Relaxed structures from a DFT study of GaCl3 adsorbed on fluorinated α-Al2O3(0001), with 15.3 bridging F per nm²

They can include metastable forms and reference structures, such as a clean host or a free molecule. Learned potentials proposed many of the starting structures, and made any amorphous part.

A slab (Al42Cl3F42GaO42), relaxed in r2SCAN+rVV10 with the first 28 atoms held:
130
Lattice="12.5758 0 0 -6.2879 10.891 0 0 0 27" pbc="T T F"
F 10.91 0.639 5
F 1.387 1.123 5.001
F 3.873 1.349 5.001
F 6.419 2.195 5.001
F 9.472 2.679 5
F -0.618 2.905 5
F 1.928 3.751 5
F 4.981 4.235 5
F 7.466 4.461 5
F -2.563 5.307 5
F 0.489 5.791 5
F 2.975 6.017 5
F 5.521 6.863 5
F -4.002 7.347 5
F -1.516 7.573 5
F 1.03 8.419 5.001
F 4.082 8.903 5
F 6.568 9.129 5
F -3.462 9.975 5
F -0.409 10.459 5
F 2.077 10.684 5
Al 5.391 1.038 5.824
Al 0.899 2.593 5.824
Al 8.984 4.149 5.824
Al 4.492 5.705 5.824
Al 0.001 7.261 5.824
Al -4.49 8.817 5.824
Al 3.594 10.373 5.824
Al 2.696 0.519 6.153
Al 10.78 2.075 6.152
Al 6.288 3.631 6.152
Al 1.798 5.186 6.152
Al -2.694 6.743 6.152
Al 5.39 8.298 6.152
Al 0.899 9.854 6.152
O 4.28 0.076 7.065
O 6.779 0.556 7.065
O 9.606 0.925 7.067
O -0.212 1.631 7.066
O 2.286 2.111 7.067
O 5.114 2.48 7.066
O 7.873 3.188 7.065
O 10.372 3.668 7.065
O 0.622 4.035 7.065
O 3.381 4.743 7.065
O 5.88 5.223 7.065
O 8.706 5.591 7.065
O -1.111 6.3 7.064
O 1.388 6.78 7.064
O 4.215 7.147 7.064
O 6.975 7.856 7.065
O -3.103 8.335 7.065
O -0.276 8.703 7.065
O 2.484 9.412 7.065
O 4.982 9.893 7.067
O -4.767 10.26 7.066
Al 0.003 0 7.88
Al 8.084 1.556 7.881
Al 3.595 3.112 7.882
Al -0.897 4.669 7.877
Al 7.186 6.224 7.881
Al 2.696 7.78 7.88
Al -1.795 9.335 7.881
Al 5.391 1.037 8.426
Al 0.901 2.593 8.424
Al 8.981 4.151 8.423
Al 4.492 5.703 8.425
Al 0.001 7.262 8.424
Al -4.489 8.815 8.425
Al 3.594 10.373 8.426
O 8.362 0.113 9.24
O 11.193 0.486 9.248
O 1.108 0.963 9.248
O 3.87 1.668 9.24
O 6.697 2.038 9.241
O 9.195 2.519 9.239
O -0.621 3.219 9.242
O 2.207 3.594 9.239
O 4.705 4.072 9.241
O 7.463 4.78 9.241
O -2.286 5.148 9.241
O 0.213 5.628 9.235
O 2.971 6.335 9.239
O 5.799 6.704 9.239
O 8.299 7.184 9.24
O -1.52 7.891 9.24
O 1.307 8.261 9.24
O 3.806 8.739 9.238
O 6.565 9.446 9.238
O -3.183 9.817 9.239
O -0.683 10.296 9.24
Al 10.774 2.077 10.149
Al 2.698 0.517 10.161
Al 6.288 3.63 10.164
Al 1.798 5.186 10.159
Al -2.695 6.743 10.163
Al 5.388 8.293 10.158
Al 0.9 9.853 10.162
Al 8.084 1.555 10.477
Al 3.593 3.111 10.479
Al -0.898 4.671 10.471
Al 7.187 6.223 10.477
Al 2.694 7.778 10.476
Al -1.795 9.335 10.477
Al 6.291 10.879 10.476
F 7.057 0.4 11.31
F 9.607 1.235 11.296
F 2.561 1.954 11.306
F 5.109 2.797 11.309
F 7.602 3.024 11.309
F -1.916 3.506 11.307
F 0.617 4.352 11.296
F 3.107 4.58 11.309
F 6.158 5.068 11.309
F 8.702 5.908 11.309
F -1.383 6.136 11.308
F 1.663 6.623 11.306
F 4.209 7.46 11.305
F 6.7 7.694 11.307
F -2.826 8.18 11.308
F -0.28 9.02 11.308
F 2.211 9.248 11.307
F 5.246 9.732 11.294
F -4.768 10.57 11.303
F -2.279 10.804 11.308
F -0.488 1.456 11.351
Ga -0.485 1.706 14.152
Cl 1.075 3.114 14.165
Cl 6.263 10.545 14.235
Cl 10.095 2.34 14.34

A slab (Al42Cl3F42GaO42), relaxed in r2SCAN+rVV10 with the first 28 atoms held:
130
Lattice="12.5758 0 0 -6.2879 10.891 0 0 0 27" pbc="T T F"
F 10.91 0.639 5
F 1.387 1.123 5.001
F 3.873 1.349 5.001
F 6.419 2.195 5.001
F 9.472 2.679 5
F -0.618 2.905 5
F 1.928 3.751 5
F 4.981 4.235 5
F 7.466 4.461 5
F -2.563 5.307 5
F 0.489 5.791 5
F 2.975 6.017 5
F 5.521 6.863 5
F -4.002 7.347 5
F -1.516 7.573 5
F 1.03 8.419 5.001
F 4.082 8.903 5
F 6.568 9.129 5
F -3.462 9.975 5
F -0.409 10.459 5
F 2.077 10.684 5
Al 5.391 1.038 5.824
Al 0.899 2.593 5.824
Al 8.984 4.149 5.824
Al 4.492 5.705 5.824
Al 0.001 7.261 5.824
Al -4.49 8.817 5.824
Al 3.594 10.373 5.824
Al 2.696 0.519 6.153
Al 10.78 2.075 6.153
Al 6.289 3.631 6.152
Al 1.797 5.186 6.152
Al -2.694 6.742 6.152
Al 5.391 8.298 6.152
Al 0.899 9.854 6.152
O 4.28 0.076 7.066
O 6.779 0.556 7.066
O 9.604 0.924 7.066
O -0.212 1.632 7.066
O 2.287 2.112 7.066
O 5.113 2.48 7.066
O 7.873 3.188 7.066
O 10.371 3.668 7.066
O 0.622 4.036 7.066
O 3.382 4.744 7.066
O 5.88 5.224 7.066
O 8.707 5.592 7.065
O -1.11 6.3 7.066
O 1.389 6.779 7.065
O 4.215 7.147 7.066
O 6.975 7.856 7.066
O -3.103 8.336 7.066
O -0.276 8.703 7.066
O 2.483 9.412 7.067
O 4.982 9.891 7.066
O -4.767 10.259 7.067
Al 0.001 0 7.882
Al 8.085 1.557 7.881
Al 3.593 3.112 7.881
Al -0.897 4.668 7.882
Al 7.187 6.224 7.881
Al 2.696 7.779 7.881
Al -1.795 9.335 7.881
Al 5.391 1.037 8.423
Al 0.899 2.594 8.425
Al 8.985 4.149 8.425
Al 4.492 5.705 8.426
Al 0 7.26 8.425
Al -4.491 8.816 8.426
Al 3.594 10.372 8.426
O 8.361 0.113 9.245
O 11.188 0.482 9.243
O 1.111 0.961 9.239
O 3.871 1.669 9.24
O 6.697 2.038 9.239
O 9.198 2.516 9.241
O -0.621 3.224 9.242
O 2.207 3.595 9.241
O 4.706 4.072 9.244
O 7.464 4.782 9.238
O -2.285 5.15 9.242
O 0.214 5.629 9.242
O 2.973 6.336 9.243
O 5.799 6.706 9.242
O 8.299 7.185 9.242
O -1.521 7.892 9.241
O 1.309 8.261 9.239
O 3.808 8.741 9.242
O 6.565 9.448 9.242
O -3.183 9.819 9.245
O -0.685 10.297 9.24
Al 2.693 0.52 10.156
Al 10.78 2.074 10.164
Al 6.292 3.632 10.155
Al 1.798 5.187 10.164
Al -2.695 6.742 10.164
Al 5.39 8.298 10.165
Al 0.899 9.851 10.155
Al 0.002 -0.001 10.478
Al 8.086 1.557 10.478
Al 3.593 3.112 10.478
Al -0.897 4.668 10.478
Al 7.186 6.223 10.478
Al 2.696 7.781 10.478
Al -1.796 9.334 10.478
F 7.04 0.404 11.309
F 9.599 1.242 11.312
F -0.484 1.468 11.31
F 2.556 1.956 11.298
F 5.114 2.783 11.308
F 7.603 3.033 11.298
F -1.926 3.512 11.311
F 0.618 4.354 11.311
F 3.11 4.579 11.312
F 6.155 5.065 11.307
F 8.701 5.909 11.31
F -1.384 6.137 11.311
F 1.667 6.625 11.31
F 4.21 7.467 11.312
F 6.701 7.691 11.312
F -2.825 8.182 11.312
F -0.276 9.014 11.298
F 2.208 9.252 11.307
F 5.261 9.736 11.312
F -4.768 10.577 11.307
F -2.271 10.816 11.309
Ga 5.401 1.036 14.237
Cl 7.341 1.842 14.308
Cl 3.73 2.311 14.307
Cl -1.16 9.843 14.305

A slab (Al42Cl3F42GaO42), relaxed in r2SCAN+rVV10 with the first 28 atoms held:
130
Lattice="12.5758 0 0 -6.2879 10.891 0 0 0 27" pbc="T T F"
F 10.91 0.639 5
F 1.387 1.123 5.001
F 3.873 1.349 5.001
F 6.419 2.195 5.001
F 9.472 2.679 5
F -0.618 2.905 5
F 1.928 3.751 5
F 4.981 4.235 5
F 7.466 4.461 5
F -2.563 5.307 5
F 0.489 5.791 5
F 2.975 6.017 5
F 5.521 6.863 5
F -4.002 7.347 5
F -1.516 7.573 5
F 1.03 8.419 5.001
F 4.082 8.903 5
F 6.568 9.129 5
F -3.462 9.975 5
F -0.409 10.459 5
F 2.077 10.684 5
Al 5.391 1.038 5.824
Al 0.899 2.593 5.824
Al 8.984 4.149 5.824
Al 4.492 5.705 5.824
Al 0.001 7.261 5.824
Al -4.49 8.817 5.824
Al 3.594 10.373 5.824
Al 2.696 0.519 6.153
Al 10.78 2.075 6.152
Al 6.289 3.63 6.152
Al 1.797 5.186 6.152
Al -2.693 6.742 6.152
Al 5.39 8.298 6.152
Al 0.899 9.854 6.153
O 4.28 0.076 7.065
O 6.778 0.556 7.064
O 9.605 0.924 7.065
O -0.212 1.632 7.065
O 2.287 2.112 7.066
O 5.113 2.48 7.065
O 7.874 3.188 7.064
O 10.372 3.668 7.065
O 0.622 4.036 7.065
O 3.381 4.745 7.066
O 5.88 5.224 7.064
O 8.707 5.592 7.064
O -1.109 6.3 7.066
O 1.389 6.779 7.066
O 4.214 7.147 7.066
O 6.975 7.855 7.065
O -3.103 8.336 7.065
O -0.276 8.703 7.065
O 2.484 9.411 7.066
O 4.982 9.891 7.067
O -4.768 10.259 7.065
Al 0.001 0.002 7.881
Al 8.085 1.556 7.88
Al 3.594 3.112 7.882
Al -0.897 4.668 7.881
Al 7.188 6.223 7.877
Al 2.694 7.779 7.88
Al -1.795 9.336 7.881
Al 5.39 1.038 8.425
Al 0.9 2.594 8.426
Al 8.985 4.149 8.425
Al 4.491 5.703 8.424
Al -0.001 7.26 8.425
Al -4.488 8.817 8.424
Al 3.594 10.373 8.425
O 8.361 0.114 9.238
O 11.189 0.481 9.242
O 1.112 0.961 9.241
O 3.87 1.669 9.241
O 6.697 2.038 9.239
O 9.198 2.517 9.24
O -0.621 3.224 9.241
O 2.206 3.595 9.242
O 4.705 4.072 9.239
O 7.464 4.78 9.236
O -2.285 5.151 9.24
O 0.216 5.629 9.242
O 2.976 6.339 9.248
O 5.796 6.706 9.239
O 8.297 7.185 9.241
O -1.52 7.892 9.241
O 1.307 8.261 9.238
O 3.809 8.738 9.243
O 6.567 9.448 9.24
O -3.183 9.818 9.241
O -0.685 10.297 9.239
Al 5.395 8.3 10.143
Al 2.696 0.519 10.163
Al 10.78 2.075 10.164
Al 6.288 3.628 10.159
Al 1.798 5.187 10.166
Al -2.694 6.742 10.164
Al 0.896 9.857 10.158
Al 0.002 0.001 10.479
Al 8.086 1.556 10.477
Al 3.594 3.112 10.478
Al -0.897 4.668 10.477
Al 7.189 6.219 10.471
Al 2.69 7.783 10.477
Al -1.796 9.335 10.477
F 7.052 0.404 11.306
F 9.6 1.24 11.309
F -0.486 1.468 11.311
F 2.564 1.957 11.309
F 5.11 2.797 11.308
F 7.6 3.027 11.306
F -1.927 3.513 11.309
F 0.617 4.355 11.311
F 3.11 4.582 11.31
F 6.156 5.067 11.297
F 8.701 5.91 11.309
F -1.383 6.137 11.309
F 1.668 6.627 11.314
F 4.21 7.479 11.334
F 6.689 7.684 11.308
F -2.826 8.181 11.309
F -0.279 9.022 11.307
F 2.212 9.261 11.294
F 5.255 9.731 11.303
F -4.772 10.575 11.309
F -2.28 10.804 11.309
Cl 5.002 5.644 14.232
Ga 4.827 7.739 14.223
Cl 2.923 8.627 14.324
Cl 6.552 8.938 14.332
